Relaxed surfaces of CuNiO2 (I41/amd)

Miller indices refer to the conventional cell with roughly a = 4.0 Å, c = 9.2 Å. A slab's termination, or an adsorbate's site, needn't be the most stable one. Unless it was free, the lattice is the bulk crystal's, which may come from another functional.

A (001) slab (12 Cu, 12 Ni and 24 O atoms), relaxed in r2SCAN:
48
Lattice="5.7185 0 0 0 5.7088 0 0 0 25.8779" pbc="T T F"
Cu 2.873 0.001 7.12
O 4.3 1.43 7.144
Cu 0.014 2.856 7.12
O 1.441 4.284 7.144
Ni 0.013 0.002 7.355
O 1.441 1.431 7.352
Ni 2.873 2.856 7.355
O 4.3 4.285 7.352
O 0.005 0.001 9.389
O 2.865 2.856 9.389
Ni 1.433 1.438 9.515
Cu 4.292 1.436 9.494
Cu 1.433 4.29 9.494
Ni 4.292 4.292 9.515
O 2.861 0.003 9.687
O 0.002 2.857 9.687
O 1.433 1.426 11.636
O 4.293 4.28 11.636
Ni 0.002 2.846 11.794
Cu 2.862 2.846 11.802
Cu 0.003 5.701 11.802
Ni 2.861 5.7 11.794
O 4.29 1.426 11.967
O 1.431 4.28 11.967
O 2.863 0.002 13.911
O 0.003 2.856 13.911
Cu 1.431 1.435 14.075
Ni 4.291 1.436 14.084
Ni 1.432 4.29 14.084
Cu 4.291 4.29 14.075
O 0.001 0.002 14.242
O 2.86 2.856 14.242
O 4.292 1.425 16.191
O 1.433 4.279 16.191
Cu 0.001 2.846 16.384
Ni 2.86 2.844 16.363
Ni 0.001 5.698 16.363
Cu 2.86 5.7 16.384
O 1.429 1.426 16.489
O 4.288 4.28 16.489
Ni 1.421 1.425 18.523
O 2.853 2.851 18.526
Ni 4.28 4.28 18.523
O 5.712 5.705 18.526
O 5.712 2.852 18.734
O 2.852 5.706 18.734
Cu 4.28 1.426 18.758
Cu 1.421 4.28 18.758

A (001) slab (8 Cu, 8 Ni and 16 O atoms), relaxed in RPBE:
32
Lattice="5.8305 0 0 0 5.8256 0 0 0 21.7228" pbc="T T F"
O 2.898 0.002 7.183
Cu 1.443 1.462 7.165
O 5.813 2.915 7.183
Cu 4.358 4.374 7.165
O 5.813 0.003 7.515
Ni 4.357 1.463 7.474
O 2.897 2.916 7.515
Ni 1.442 4.376 7.474
O 4.355 1.456 9.506
O 1.439 4.369 9.506
Cu 5.811 2.905 9.63
Cu 2.896 5.818 9.63
Ni 2.897 2.897 9.688
Ni 5.812 5.81 9.688
O 1.433 1.454 9.943
O 4.349 4.367 9.943
O 5.809 0.003 11.78
O 2.894 2.915 11.78
Ni 1.431 1.472 12.034
Ni 4.346 4.385 12.034
Cu 4.347 1.464 12.092
Cu 1.431 4.377 12.092
O 2.888 0 12.217
O 5.803 2.913 12.217
O 1.43 1.453 14.208
Ni 5.801 2.906 14.249
O 4.346 4.366 14.208
Ni 2.886 5.819 14.249
O 4.345 1.454 14.54
O 1.43 4.367 14.54
Cu 2.885 2.908 14.558
Cu 5.8 5.82 14.558

A (001) slab with H added as an adsorbate (8 Cu, 1 H, 8 Ni and 16 O atoms), relaxed in RPBE with the first 16 atoms held:
33
Lattice="0 5.8256 0 -5.8305 0 0 0 0 21.7228" pbc="T T F"
O -2.933 0.002 5.933
Cu -4.388 1.462 5.915
O -0.018 2.915 5.933
Cu -1.472 4.374 5.915
Ni -1.473 1.463 6.224
Ni -4.389 4.376 6.224
O -0.018 0.003 6.265
O -2.933 2.916 6.265
O -1.476 1.456 8.256
O -4.391 4.369 8.256
Ni -2.934 2.897 8.438
Cu -0.019 2.905 8.38
Cu -2.934 5.818 8.38
Ni -0.018 5.81 8.438
O -4.397 1.454 8.693
O -1.482 4.367 8.693
O -0.03 0.017 10.572
O -2.921 2.904 10.571
Ni -4.394 1.471 10.799
Cu -1.477 1.466 10.755
Cu -4.395 4.377 10.766
Ni -1.481 4.384 10.801
O -5.798 2.967 11.019
O -2.986 5.777 11.015
Ni -2.875 0.058 13.03
O -4.389 1.458 13.025
Ni -0.075 2.855 13.033
O -1.474 4.372 13.026
Cu -0.053 0.039 13.309
O -1.473 1.456 13.339
Cu -2.893 2.875 13.311
O -4.385 4.374 13.735
H -4.387 4.372 14.711

A (001) slab (8 Cu, 8 Ni and 16 O atoms), relaxed in RPBE with the first 16 atoms held:
32
Lattice="0 5.8256 0 -5.8305 0 0 0 0 21.7228" pbc="T T F"
O -2.933 0.002 5.933
Cu -4.388 1.462 5.915
O -0.018 2.915 5.933
Cu -1.472 4.374 5.915
Ni -1.473 1.463 6.224
Ni -4.389 4.376 6.224
O -0.018 0.003 6.265
O -2.933 2.916 6.265
O -1.476 1.456 8.256
O -4.391 4.369 8.256
Ni -2.934 2.897 8.438
Cu -0.019 2.905 8.38
Cu -2.934 5.818 8.38
Ni -0.018 5.81 8.438
O -4.397 1.454 8.693
O -1.482 4.367 8.693
O -0.022 0.004 10.535
O -2.935 2.913 10.535
Ni -4.399 1.471 10.783
Cu -1.484 1.463 10.843
Cu -4.4 4.375 10.838
Ni -1.485 4.385 10.783
O -0.016 2.924 10.954
O -2.955 5.811 10.955
O -4.398 1.452 12.951
Ni -0.019 2.915 12.99
O -1.482 4.365 12.952
Ni -2.953 5.808 12.992
O -1.482 1.451 13.24
Cu -2.94 2.905 13.294
O -4.399 4.365 13.309
Cu -0.03 5.82 13.293

A (001) slab with OH added as an adsorbate (8 Cu, 1 H, 8 Ni and 17 O atoms, net moment 1.5 μB), relaxed in RPBE with the first 16 atoms held:
34
Lattice="0 5.8256 0 -5.8305 0 0 0 0 21.7228" pbc="T T F"
O -2.933 0.002 5.933
Cu -4.388 1.462 5.915
O -0.018 2.915 5.933
Cu -1.472 4.374 5.915
Ni -1.473 1.463 6.224
Ni -4.389 4.376 6.224
O -0.018 0.003 6.265
O -2.933 2.916 6.265
O -1.476 1.456 8.256
O -4.391 4.369 8.256
Ni -2.934 2.897 8.438
Cu -0.019 2.905 8.38
Cu -2.934 5.818 8.38
Ni -0.018 5.81 8.438
O -4.397 1.454 8.693
O -1.482 4.367 8.693
O -2.934 2.918 10.509
O -0.022 5.82 10.508
Ni -4.39 1.461 10.77
Cu -1.486 1.455 10.842
Cu -4.391 4.378 10.81
Ni -1.484 4.383 10.76
O -0.067 2.863 10.876
O -2.89 0.052 11.115
O -1.467 4.356 12.842
O -4.41 1.467 12.865
Ni -0.042 2.892 12.946
O -4.438 4.326 12.968
Ni -2.928 0.004 13.095
Cu -2.95 2.917 13.233
Cu -0.017 5.816 13.227
O -1.453 1.486 13.269
O -3.042 5.69 14.919
H -2.4 0.499 15.288
